Relaxed structures: Cmcm Y3Ge4(001) on R3m InSe(0001)

4 cells of Y3Ge4(001) on 6 of InSe(0001), with [100] along [1-210]; the film is strained by −1.1% and −1.7% in the plane and +1.3% along its normal. The learned potential PET-MAD placed the film on the substrate, for up to three pairs of terminations. DFT then relaxed up to 6 Å on each side of the interface, with the rest of the substrate held and the rest of the film rigid, and the same atoms of each slab alone.

The interface (32 Ge, 36 In, 36 Se and 24 Y atoms), relaxed in r2SCAN+rVV10:
128
Lattice="4.022 0 0 0 20.8989 0 0 0 51.2" pbc="T T F"
Se 0.005 0.006 6.742
Se 2.016 3.489 6.742
Se 0.005 6.972 6.742
Se 2.016 10.455 6.742
Se 0.005 13.938 6.742
Se 2.016 17.422 6.742
In 0.005 2.328 8.015
In 2.016 5.812 8.015
In 0.005 9.295 8.015
In 2.016 12.778 8.015
In 0.005 16.261 8.015
In 2.016 19.744 8.015
In 0 2.322 10.81
In 2.011 5.805 10.81
In 0 9.288 10.81
In 2.011 12.772 10.81
In 0 16.255 10.81
In 2.011 19.738 10.81
Se 0 0 12.081
Se 2.011 3.483 12.081
Se 0 6.966 12.081
Se 2.011 10.45 12.081
Se 0 13.933 12.081
Se 2.011 17.416 12.081
Se 0 2.322 15.185
Se 2.011 5.805 15.185
Se 0 9.288 15.185
Se 2.011 12.772 15.185
Se 0 16.255 15.185
Se 2.011 19.738 15.185
In 2.011 1.161 16.455
In 0 4.644 16.455
In 2.011 8.127 16.455
In 0 11.611 16.455
In 2.011 15.094 16.455
In 0 18.577 16.455
In 2.011 1.161 19.243
In 0 4.644 19.243
In 2.011 8.127 19.243
In 0 11.611 19.243
In 2.011 15.094 19.243
In 0 18.577 19.243
Se 0 2.322 20.513
Se 2.011 5.805 20.513
Se 0 9.288 20.513
Se 2.011 12.772 20.513
Se 0 16.255 20.513
Se 2.011 19.738 20.513
Se 2.011 1.161 23.618
Se 0 4.644 23.618
Se 2.011 8.127 23.618
Se 0 11.611 23.618
Se 2.011 15.094 23.618
Se 0 18.577 23.618
In 2.004 3.498 24.814
In 0.009 13.944 24.815
In 4.002 20.85 24.849
In 2.034 10.395 24.852
In 3.961 7.01 25.036
In 2.072 17.457 25.025
In 1.71 3.535 27.585
In 2.616 10.352 27.613
In 0.349 13.975 27.584
In 3.48 20.823 27.614
In 0.84 7.166 27.907
In 1.245 17.608 27.906
Se 1.461 1.217 28.802
Se 0.615 11.659 28.794
Se 3.71 4.727 28.863
Se 2.373 15.169 28.863
Se 2.953 8.617 29.618
Se 3.15 19.066 29.593
Y 0.954 10.01 31.353
Y 1.129 20.453 31.357
Y 3.109 4.707 31.678
Y 2.991 15.166 31.678
Ge 3.134 1.682 31.914
Ge 1.083 6.804 31.915
Ge 2.967 12.14 31.915
Ge 0.996 17.261 31.917
Ge 3.107 0.059 33.782
Ge 2.994 10.512 33.78
Ge 1.062 5.27 33.893
Y 3.071 7.645 33.908
Ge 1.014 15.723 33.893
Y 3.029 18.095 33.916
Y 1.09 2.399 33.953
Y 0.988 12.853 33.952
Ge 3.077 1.636 35.939
Ge 1.05 6.883 35.944
Ge 3.023 12.085 35.938
Ge 1.028 17.332 35.947
Y 3.06 4.682 36.16
Y 1.024 9.91 36.161
Y 3.039 15.132 36.161
Y 1.054 20.359 36.162
Ge 1.04 2.867 37.518
Ge 3.05 8.092 37.518
Ge 1.04 13.316 37.518
Ge 3.05 18.541 37.518
Y 3.049 1.116 38.893
Y 1.038 6.341 38.893
Y 3.049 11.566 38.893
Y 1.038 16.79 38.893
Ge 3.05 4.132 39.093
Ge 1.039 9.357 39.093
Ge 3.05 14.582 39.093
Ge 1.039 19.807 39.093
Ge 1.037 0.551 41.149
Y 1.039 3.38 41.066
Ge 3.048 5.776 41.149
Y 3.05 8.605 41.066
Ge 1.037 11.001 41.149
Y 1.039 13.83 41.066
Ge 3.048 16.226 41.149
Y 3.05 19.054 41.066
Ge 3.048 4.128 43.093
Ge 1.037 9.353 43.093
Ge 3.048 14.578 43.093
Ge 1.037 19.803 43.093
Y 3.046 1.165 43.346
Y 1.035 6.39 43.346
Y 3.046 11.615 43.346
Y 1.035 16.84 43.346
Ge 1.037 3.455 44.451
Ge 3.048 8.68 44.451
Ge 1.037 13.904 44.451
Ge 3.048 19.129 44.451

The strained slab of Cmcm Y3Ge4(001) alone (32 Ge and 24 Y atoms), relaxed in r2SCAN+rVV10:
56
Lattice="4.022 0 0 0 20.8989 0 0 0 25.92" pbc="T T F"
Ge 3.046 1.625 6.683
Y 3.048 4.722 6.676
Ge 1.036 6.85 6.683
Y 1.037 9.946 6.676
Ge 3.046 12.074 6.683
Y 3.048 15.171 6.676
Ge 1.036 17.299 6.683
Y 1.037 20.396 6.676
Ge 3.048 0.064 8.706
Ge 1.037 5.289 8.706
Ge 3.048 10.514 8.706
Ge 1.037 15.738 8.706
Y 1.036 2.417 8.764
Y 3.047 7.642 8.764
Y 1.036 12.867 8.764
Y 3.047 18.091 8.764
Ge 3.048 1.713 10.791
Ge 1.037 6.937 10.791
Ge 3.048 12.162 10.791
Ge 1.037 17.387 10.791
Y 3.048 4.739 10.97
Y 1.037 9.964 10.97
Y 3.048 15.188 10.97
Y 1.037 20.413 10.97
Ge 1.037 2.924 12.334
Ge 3.048 8.149 12.334
Ge 1.037 13.373 12.334
Ge 3.048 18.598 12.334
Y 3.047 1.173 13.71
Y 1.036 6.398 13.71
Y 3.047 11.623 13.71
Y 1.036 16.847 13.71
Ge 3.048 4.189 13.91
Ge 1.037 9.414 13.91
Ge 3.048 14.639 13.91
Ge 1.037 19.864 13.91
Y 1.037 3.437 15.883
Y 3.048 8.662 15.883
Y 1.037 13.887 15.883
Y 3.048 19.111 15.883
Ge 1.035 0.609 15.965
Ge 3.046 5.833 15.965
Ge 1.035 11.058 15.965
Ge 3.046 16.283 15.965
Ge 3.046 4.186 17.909
Ge 1.035 9.41 17.909
Ge 3.046 14.635 17.909
Ge 1.035 19.86 17.909
Y 3.044 1.222 18.162
Y 1.033 6.447 18.162
Y 3.044 11.672 18.162
Y 1.033 16.897 18.162
Ge 1.035 3.512 19.267
Ge 3.046 8.737 19.267
Ge 1.035 13.961 19.267
Ge 3.046 19.186 19.267

The interface (32 Ge, 36 In, 36 Se and 24 Y atoms), relaxed in r2SCAN+rVV10:
128
Lattice="4.022 0 0 0 20.8989 0 0 0 50.4" pbc="T T F"
Se 0.005 0.006 6.502
Se 2.016 3.489 6.502
Se 0.005 6.972 6.502
Se 2.016 10.455 6.502
Se 0.005 13.938 6.502
Se 2.016 17.422 6.502
In 0.005 2.328 7.775
In 2.016 5.812 7.775
In 0.005 9.295 7.775
In 2.016 12.778 7.775
In 0.005 16.261 7.775
In 2.016 19.744 7.775
In 0 2.322 10.57
In 2.011 5.805 10.57
In 0 9.288 10.57
In 2.011 12.772 10.57
In 0 16.255 10.57
In 2.011 19.738 10.57
Se 0 0 11.841
Se 2.011 3.483 11.841
Se 0 6.966 11.841
Se 2.011 10.45 11.841
Se 0 13.933 11.841
Se 2.011 17.416 11.841
Se 0 2.322 14.945
Se 2.011 5.805 14.945
Se 0 9.288 14.945
Se 2.011 12.772 14.945
Se 0 16.255 14.945
Se 2.011 19.738 14.945
In 2.011 1.161 16.215
In 0 4.644 16.215
In 2.011 8.127 16.215
In 0 11.611 16.215
In 2.011 15.094 16.215
In 0 18.577 16.215
In 2.011 1.161 19.003
In 0 4.644 19.003
In 2.011 8.127 19.003
In 0 11.611 19.003
In 2.011 15.094 19.003
In 0 18.577 19.003
Se 0 2.322 20.273
Se 2.011 5.805 20.273
Se 0 9.288 20.273
Se 2.011 12.772 20.273
Se 0 16.255 20.273
Se 2.011 19.738 20.273
Se 2.011 1.161 23.378
Se 0 4.644 23.378
Se 2.011 8.127 23.378
Se 0 11.611 23.378
Se 2.011 15.094 23.378
Se 0 18.577 23.378
In 2.004 3.484 24.625
In 2.02 10.445 24.613
In 0.008 13.933 24.623
In 4.014 20.894 24.614
In 4.016 6.97 24.685
In 2.017 17.418 24.684
In 1.814 3.416 27.402
In 2.272 10.443 27.352
In 0.248 13.871 27.396
In 3.811 20.89 27.359
In 0.063 6.97 27.565
In 2.007 17.418 27.566
Se 1.793 1.106 28.669
Se 0.267 11.562 28.659
Se 3.812 4.558 28.771
Se 2.075 8.229 28.846
Se 2.272 15.009 28.776
Se 4.018 18.672 28.849
Ge 3.16 0.969 31.465
Ge 1.124 6.159 31.502
Ge 2.995 11.414 31.47
Ge 1.01 16.62 31.512
Y 3.14 3.962 31.731
Y 1.074 9.153 31.674
Y 3.015 14.415 31.731
Y 1.06 19.606 31.669
Ge 1.143 1.933 32.816
Ge 3.122 7.165 32.829
Ge 0.99 12.386 32.814
Ge 3.036 17.628 32.846
Y 3.103 0.335 34.491
Y 1.078 5.568 34.51
Y 3.055 10.785 34.493
Y 1.058 16.018 34.513
Ge 3.088 3.394 34.702
Ge 1.056 8.622 34.691
Ge 3.068 13.843 34.7
Ge 1.078 19.072 34.69
Y 1.067 2.592 36.675
Ge 3.08 4.973 36.672
Y 3.078 7.817 36.675
Ge 1.069 10.198 36.672
Y 1.067 13.041 36.675
Ge 3.08 15.423 36.672
Y 3.078 18.266 36.675
Ge 1.069 20.648 36.672
Ge 3.078 3.336 38.695
Ge 1.067 8.561 38.695
Ge 3.078 13.786 38.695
Ge 1.067 19.011 38.695
Y 3.081 0.317 38.895
Y 1.07 5.541 38.895
Y 3.081 10.766 38.895
Y 1.07 15.991 38.895
Ge 1.072 2.077 40.292
Ge 3.083 7.302 40.292
Ge 1.072 12.527 40.292
Ge 3.083 17.751 40.292
Y 3.081 3.842 41.652
Y 1.07 9.066 41.652
Y 3.081 14.291 41.652
Y 1.07 19.516 41.652
Ge 3.081 0.83 41.858
Ge 1.07 6.055 41.858
Ge 3.081 11.28 41.858
Ge 1.07 16.505 41.858
Y 1.071 1.539 43.88
Ge 1.066 4.556 43.91
Y 3.082 6.764 43.88
Ge 3.077 9.781 43.91
Y 1.071 11.989 43.88
Ge 1.066 15.006 43.91
Y 3.082 17.213 43.88
Ge 3.077 20.231 43.91

The strained slab of Cmcm Y3Ge4(001) alone (32 Ge and 24 Y atoms), relaxed in r2SCAN+rVV10:
56
Lattice="4.022 0 0 0 20.8989 0 0 0 25.92" pbc="T T F"
Ge 3.084 0.586 6.605
Ge 1.073 5.81 6.605
Ge 3.084 11.035 6.605
Ge 1.073 16.26 6.605
Y 3.084 3.688 7.19
Y 1.073 8.912 7.19
Y 3.084 14.137 7.19
Y 1.073 19.362 7.19
Ge 1.073 1.565 7.843
Ge 3.084 6.79 7.843
Ge 1.073 12.014 7.843
Ge 3.084 17.239 7.843
Y 3.084 0.356 9.818
Y 1.073 5.581 9.818
Y 3.084 10.806 9.818
Y 1.073 16.03 9.818
Ge 3.083 3.397 10.104
Ge 1.072 8.622 10.104
Ge 3.083 13.847 10.104
Ge 1.072 19.071 10.104
Y 1.072 2.621 12.043
Ge 3.085 5.003 12.041
Y 3.083 7.846 12.043
Ge 1.074 10.227 12.041
Y 1.072 13.07 12.043
Ge 3.085 15.452 12.041
Y 3.083 18.295 12.043
Ge 1.074 20.677 12.041
Ge 3.083 3.365 14.064
Ge 1.072 8.59 14.064
Ge 3.083 13.815 14.064
Ge 1.072 19.04 14.064
Y 3.086 0.345 14.263
Y 1.075 5.57 14.263
Y 3.086 10.795 14.263
Y 1.075 16.02 14.263
Ge 1.077 2.106 15.661
Ge 3.088 7.331 15.661
Ge 1.077 12.556 15.661
Ge 3.088 17.78 15.661
Y 3.086 3.871 17.02
Y 1.075 9.095 17.02
Y 3.086 14.32 17.02
Y 1.075 19.545 17.02
Ge 3.086 0.859 17.226
Ge 1.075 6.084 17.226
Ge 3.086 11.309 17.226
Ge 1.075 16.534 17.226
Y 1.076 1.568 19.248
Y 3.087 6.793 19.248
Y 1.076 12.018 19.248
Y 3.087 17.242 19.248
Ge 1.071 4.585 19.279
Ge 3.082 9.81 19.279
Ge 1.071 15.035 19.279
Ge 3.082 20.26 19.279

The interface (32 Ge, 36 In, 36 Se and 24 Y atoms), relaxed in r2SCAN+rVV10:
128
Lattice="4.022 0 0 0 20.8989 0 0 0 51.2" pbc="T T F"
Se 0.005 0.006 6.883
Se 2.016 3.489 6.883
Se 0.005 6.972 6.883
Se 2.016 10.455 6.883
Se 0.005 13.938 6.883
Se 2.016 17.422 6.883
In 0.005 2.328 8.156
In 2.016 5.812 8.156
In 0.005 9.295 8.156
In 2.016 12.778 8.156
In 0.005 16.261 8.156
In 2.016 19.744 8.156
In 0 2.322 10.952
In 2.011 5.805 10.952
In 0 9.288 10.952
In 2.011 12.772 10.952
In 0 16.255 10.952
In 2.011 19.738 10.952
Se 0 0 12.222
Se 2.011 3.483 12.222
Se 0 6.966 12.222
Se 2.011 10.45 12.222
Se 0 13.933 12.222
Se 2.011 17.416 12.222
Se 0 2.322 15.326
Se 2.011 5.805 15.326
Se 0 9.288 15.326
Se 2.011 12.772 15.326
Se 0 16.255 15.326
Se 2.011 19.738 15.326
In 2.011 1.161 16.596
In 0 4.644 16.596
In 2.011 8.127 16.596
In 0 11.611 16.596
In 2.011 15.094 16.596
In 0 18.577 16.596
In 2.011 1.161 19.384
In 0 4.644 19.384
In 2.011 8.127 19.384
In 0 11.611 19.384
In 2.011 15.094 19.384
In 0 18.577 19.384
Se 0 2.322 20.655
Se 2.011 5.805 20.655
Se 0 9.288 20.655
Se 2.011 12.772 20.655
Se 0 16.255 20.655
Se 2.011 19.738 20.655
Se 2.011 1.161 23.759
Se 0 4.644 23.759
Se 2.011 8.127 23.759
Se 0 11.611 23.759
Se 2.011 15.094 23.759
Se 0 18.577 23.759
In 2.005 3.487 25.024
In 2.019 10.449 25
In 0.005 13.937 24.999
In 2.011 17.419 25.046
In 4.015 20.895 25.012
In 4.022 6.967 25.06
In 1.925 3.466 27.816
In 2.091 10.416 27.755
In 0.094 13.926 27.757
In 3.941 20.87 27.781
In 4.007 6.962 27.903
In 2.021 17.417 27.86
Se 1.922 1.132 29.049
Se 0.086 11.601 28.995
Se 3.928 4.593 29.149
Se 2.111 15.047 29.075
Se 0.005 18.59 29.14
Se 1.999 8.168 29.167
Ge 3.376 0.901 31.974
Ge 1.365 6.09 31.976
Ge 3.311 11.296 32.017
Ge 1.299 16.592 31.985
Y 3.371 4.054 32.966
Y 1.341 9.276 33
Y 3.316 14.53 33.02
Y 1.322 19.74 33.024
Ge 1.362 1.882 33.117
Ge 3.368 7.116 33.076
Ge 1.306 12.356 33.07
Ge 3.318 17.581 33.118
Ge 1.344 3.468 35.2
Ge 3.343 8.683 35.205
Ge 1.317 13.907 35.211
Ge 3.342 19.143 35.218
Y 3.352 1.092 35.293
Y 1.34 6.311 35.271
Y 3.332 11.534 35.286
Y 1.323 16.759 35.286
Ge 1.33 1.862 37.244
Ge 3.341 7.087 37.244
Ge 1.33 12.312 37.244
Ge 3.341 17.537 37.244
Y 3.344 4.067 37.444
Y 1.333 9.292 37.444
Y 3.344 14.517 37.444
Y 1.333 19.741 37.444
Ge 3.344 0.597 38.82
Ge 1.333 5.822 38.82
Ge 3.344 11.047 38.82
Ge 1.333 16.271 38.82
Y 1.332 2.37 40.193
Y 3.343 7.595 40.193
Y 1.332 12.819 40.193
Y 3.343 18.044 40.193
Ge 3.343 4.575 40.366
Ge 1.332 9.8 40.366
Ge 3.343 15.024 40.366
Ge 1.332 20.249 40.366
Y 3.346 0.067 42.404
Ge 3.344 2.941 42.441
Y 1.335 5.291 42.404
Ge 1.333 8.165 42.441
Y 3.346 10.516 42.404
Ge 3.344 13.39 42.441
Y 1.335 15.741 42.404
Ge 1.333 18.615 42.441
Y 1.333 2.39 44.496
Ge 3.345 4.526 44.47
Y 3.344 7.615 44.496
Ge 1.334 9.75 44.47
Y 1.333 12.84 44.496
Ge 3.345 14.975 44.47
Y 3.344 18.064 44.496
Ge 1.334 20.2 44.47

The strained slab of Cmcm Y3Ge4(001) alone (32 Ge and 24 Y atoms), relaxed in r2SCAN+rVV10:
56
Lattice="4.022 0 0 0 20.8989 0 0 0 25.92" pbc="T T F"
Ge 3.34 0.876 6.735
Ge 1.329 6.1 6.736
Ge 3.34 11.326 6.735
Ge 1.329 16.551 6.735
Ge 1.329 1.877 7.85
Y 3.341 4.054 7.83
Ge 3.34 7.102 7.848
Y 1.329 9.28 7.829
Ge 1.329 12.327 7.849
Y 3.34 14.504 7.829
Y 1.329 19.729 7.829
Ge 3.34 17.552 7.851
Y 3.34 1.042 10.046
Ge 1.33 3.412 9.983
Y 1.329 6.267 10.045
Ge 3.341 8.636 9.983
Y 3.34 11.492 10.045
Ge 1.33 13.861 9.983
Y 1.329 16.716 10.046
Ge 3.341 19.086 9.983
Ge 1.328 1.817 12.014
Ge 3.339 7.042 12.014
Ge 1.328 12.267 12.014
Ge 3.339 17.492 12.014
Y 3.342 4.022 12.214
Y 1.331 9.247 12.214
Y 3.342 14.472 12.214
Y 1.331 19.696 12.214
Ge 3.342 0.552 13.59
Ge 1.331 5.777 13.59
Ge 3.342 11.002 13.59
Ge 1.331 16.227 13.59
Y 1.33 2.325 14.964
Y 3.341 7.55 14.964
Y 1.33 12.774 14.964
Y 3.341 17.999 14.964
Ge 3.341 4.53 15.136
Ge 1.33 9.755 15.136
Ge 3.341 14.979 15.136
Ge 1.33 20.204 15.136
Y 3.344 0.021 17.174
Ge 3.342 2.896 17.211
Y 1.333 5.246 17.174
Ge 1.331 8.12 17.211
Y 3.344 10.471 17.174
Ge 3.342 13.345 17.211
Y 1.333 15.696 17.174
Ge 1.331 18.57 17.211
Ge 3.343 4.481 19.24
Ge 1.332 9.705 19.24
Ge 3.343 14.93 19.24
Ge 1.332 20.155 19.24
Y 1.331 2.345 19.267
Y 3.342 7.57 19.267
Y 1.331 12.795 19.267
Y 3.342 18.02 19.267
